Relaxed structures from a DFT study of IrCl2 adsorbed on Al/Ir-terminated IrAl(110)

They can include metastable forms and reference structures, such as a clean host or a free molecule. Learned potentials proposed many of the starting structures, and made any amorphous part.

A slab (Al32Cl2Ir33), relaxed in rev-vdW-DF2 with the first 32 atoms held:
67
Lattice="10.4141 0 0 -3.4714 9.8185 0 0 0 22.5" pbc="T T F"
Ir 0.868 1.227 6
Al 3.471 1.227 6
Ir 6.075 1.227 6
Al 8.678 1.227 6
Al 0 3.682 6
Ir 2.603 3.682 6
Al 5.207 3.682 6
Ir 7.81 3.682 6
Ir -0.868 6.136 6
Al 1.736 6.136 6
Ir 4.339 6.136 6
Al 6.943 6.136 6
Al -1.736 8.591 6
Ir 0.868 8.591 6
Al 3.471 8.591 6
Ir 6.075 8.591 6
Al 0 0 8.126
Ir 2.603 0 8.126
Al 5.207 0 8.126
Ir 7.81 0 8.126
Ir -0.868 2.455 8.126
Al 1.736 2.455 8.126
Ir 4.339 2.455 8.126
Al 6.943 2.455 8.126
Al -1.736 4.909 8.126
Ir 0.868 4.909 8.126
Al 3.471 4.909 8.126
Ir 6.075 4.909 8.126
Ir -2.603 7.364 8.126
Al 0 7.364 8.126
Ir 2.603 7.364 8.126
Al 5.207 7.364 8.126
Ir 0.866 1.225 10.201
Al 8.663 1.214 10.248
Ir 6.039 1.252 10.215
Ir 2.603 3.682 10.241
Ir 7.811 3.682 10.191
Ir -0.832 6.111 10.215
Ir 4.341 6.138 10.201
Al 6.958 6.15 10.248
Al -1.743 8.572 10.248
Ir 0.868 8.591 10.191
Al 3.479 8.61 10.248
Ir 6.075 8.591 10.194
Al 3.461 1.226 10.301
Al 0.002 3.671 10.301
Al 5.205 3.692 10.301
Al 1.746 6.138 10.301
Ir 7.799 0.008 12.271
Ir 9.485 2.392 12.255
Ir 6.136 4.971 12.255
Ir -2.592 7.356 12.271
Ir 2.642 7.442 12.255
Ir -0.906 9.74 12.255
Ir 4.364 2.437 12.364
Ir 0.843 4.927 12.364
Al 1.637 2.315 12.475
Al 6.942 2.463 12.478
Al 8.679 4.901 12.478
Al 3.57 5.049 12.475
Al 0.008 7.366 12.478
Al 1.728 9.816 12.478
Al 5.244 7.416 12.562
Al 6.906 9.766 12.562
Ir 2.603 3.682 14.171
Cl 4.389 2.42 14.864
Cl 0.818 4.944 14.863

A slab (Al32Cl2Ir33), relaxed in rev-vdW-DF2 with the first 32 atoms held:
67
Lattice="10.4141 0 0 -3.4714 9.8185 0 0 0 22.5" pbc="T T F"
Ir 0.868 1.227 6
Al 3.471 1.227 6
Ir 6.075 1.227 6
Al 8.678 1.227 6
Al 0 3.682 6
Ir 2.603 3.682 6
Al 5.207 3.682 6
Ir 7.81 3.682 6
Ir -0.868 6.136 6
Al 1.736 6.136 6
Ir 4.339 6.136 6
Al 6.943 6.136 6
Al -1.736 8.591 6
Ir 0.868 8.591 6
Al 3.471 8.591 6
Ir 6.075 8.591 6
Al 0 0 8.126
Ir 2.603 0 8.126
Al 5.207 0 8.126
Ir 7.81 0 8.126
Ir -0.868 2.455 8.126
Al 1.736 2.455 8.126
Ir 4.339 2.455 8.126
Al 6.943 2.455 8.126
Al -1.736 4.909 8.126
Ir 0.868 4.909 8.126
Al 3.471 4.909 8.126
Ir 6.075 4.909 8.126
Ir -2.603 7.364 8.126
Al 0 7.364 8.126
Ir 2.603 7.364 8.126
Al 5.207 7.364 8.126
Ir 0.868 1.227 10.233
Ir 6.075 1.227 10.2
Ir 2.609 3.673 10.207
Ir 7.825 3.676 10.206
Ir -0.868 6.136 10.196
Al 1.733 6.119 10.24
Ir 4.339 6.136 10.19
Al 6.946 6.153 10.24
Ir 0.853 8.597 10.206
Ir 6.069 8.6 10.207
Al 3.475 1.238 10.275
Al 8.675 1.216 10.275
Al 0.002 3.677 10.312
Al 5.201 3.7 10.278
Al -1.738 8.595 10.312
Al 3.477 8.573 10.278
Ir 2.601 0.089 12.336
Ir 9.549 2.367 12.335
Ir 4.302 2.51 12.281
Ir 0.884 4.946 12.287
Ir 6.114 4.997 12.254
Ir 2.563 7.277 12.254
Ir 7.795 7.327 12.286
Ir 4.377 9.763 12.281
Al 6.886 2.581 12.36
Al 1.79 9.694 12.359
Al 1.713 2.526 12.519
Al -1.691 4.918 12.498
Al -0.044 7.354 12.498
Al 6.965 9.747 12.518
Al 3.507 4.908 12.554
Al 5.17 7.366 12.554
Ir 6.076 1.227 14.202
Cl 3.953 0.357 14.672
Cl 8.198 2.095 14.671

A slab (Al32Cl2Ir33), relaxed in rev-vdW-DF2 with the first 32 atoms held:
67
Lattice="10.4141 0 0 -3.4714 9.8185 0 0 0 22.5" pbc="T T F"
Ir 0.868 1.227 6
Al 3.471 1.227 6
Ir 6.075 1.227 6
Al 8.678 1.227 6
Al 0 3.682 6
Ir 2.603 3.682 6
Al 5.207 3.682 6
Ir 7.81 3.682 6
Ir -0.868 6.136 6
Al 1.736 6.136 6
Ir 4.339 6.136 6
Al 6.943 6.136 6
Al -1.736 8.591 6
Ir 0.868 8.591 6
Al 3.471 8.591 6
Ir 6.075 8.591 6
Al 0 0 8.126
Ir 2.603 0 8.126
Al 5.207 0 8.126
Ir 7.81 0 8.126
Ir -0.868 2.455 8.126
Al 1.736 2.455 8.126
Ir 4.339 2.455 8.126
Al 6.943 2.455 8.126
Al -1.736 4.909 8.126
Ir 0.868 4.909 8.126
Al 3.471 4.909 8.126
Ir 6.075 4.909 8.126
Ir -2.603 7.364 8.126
Al 0 7.364 8.126
Ir 2.603 7.364 8.126
Al 5.207 7.364 8.126
Ir 0.868 1.227 10.241
Ir 6.075 1.228 10.191
Ir 2.605 3.684 10.201
Al 5.222 3.696 10.247
Ir 7.846 3.657 10.214
Ir -0.868 6.136 10.191
Ir 4.339 6.137 10.194
Al 6.935 6.118 10.248
Al 1.743 6.155 10.248
Ir 0.832 8.616 10.214
Al 3.457 8.578 10.247
Ir 6.074 8.59 10.201
Al 3.47 1.238 10.3
Al 8.681 1.217 10.301
Al 0.01 3.683 10.3
Al -1.746 8.589 10.3
Ir 4.4 2.518 12.255
Ir 6.086 4.901 12.271
Ir 0.906 4.987 12.255
Ir 7.772 7.287 12.255
Ir 2.592 7.373 12.271
Ir 4.278 9.756 12.255
Ir 9.521 2.473 12.364
Ir -0.843 9.801 12.364
Al 5.206 0.009 12.478
Al 6.943 2.446 12.478
Al 1.834 2.595 12.474
Al -1.728 4.912 12.477
Al -0.008 7.362 12.477
Al 6.844 9.68 12.476
Al 3.508 4.962 12.562
Al 5.17 7.311 12.562
Ir 0.868 1.229 14.172
Cl 9.498 2.491 14.864
Cl -0.817 9.785 14.863
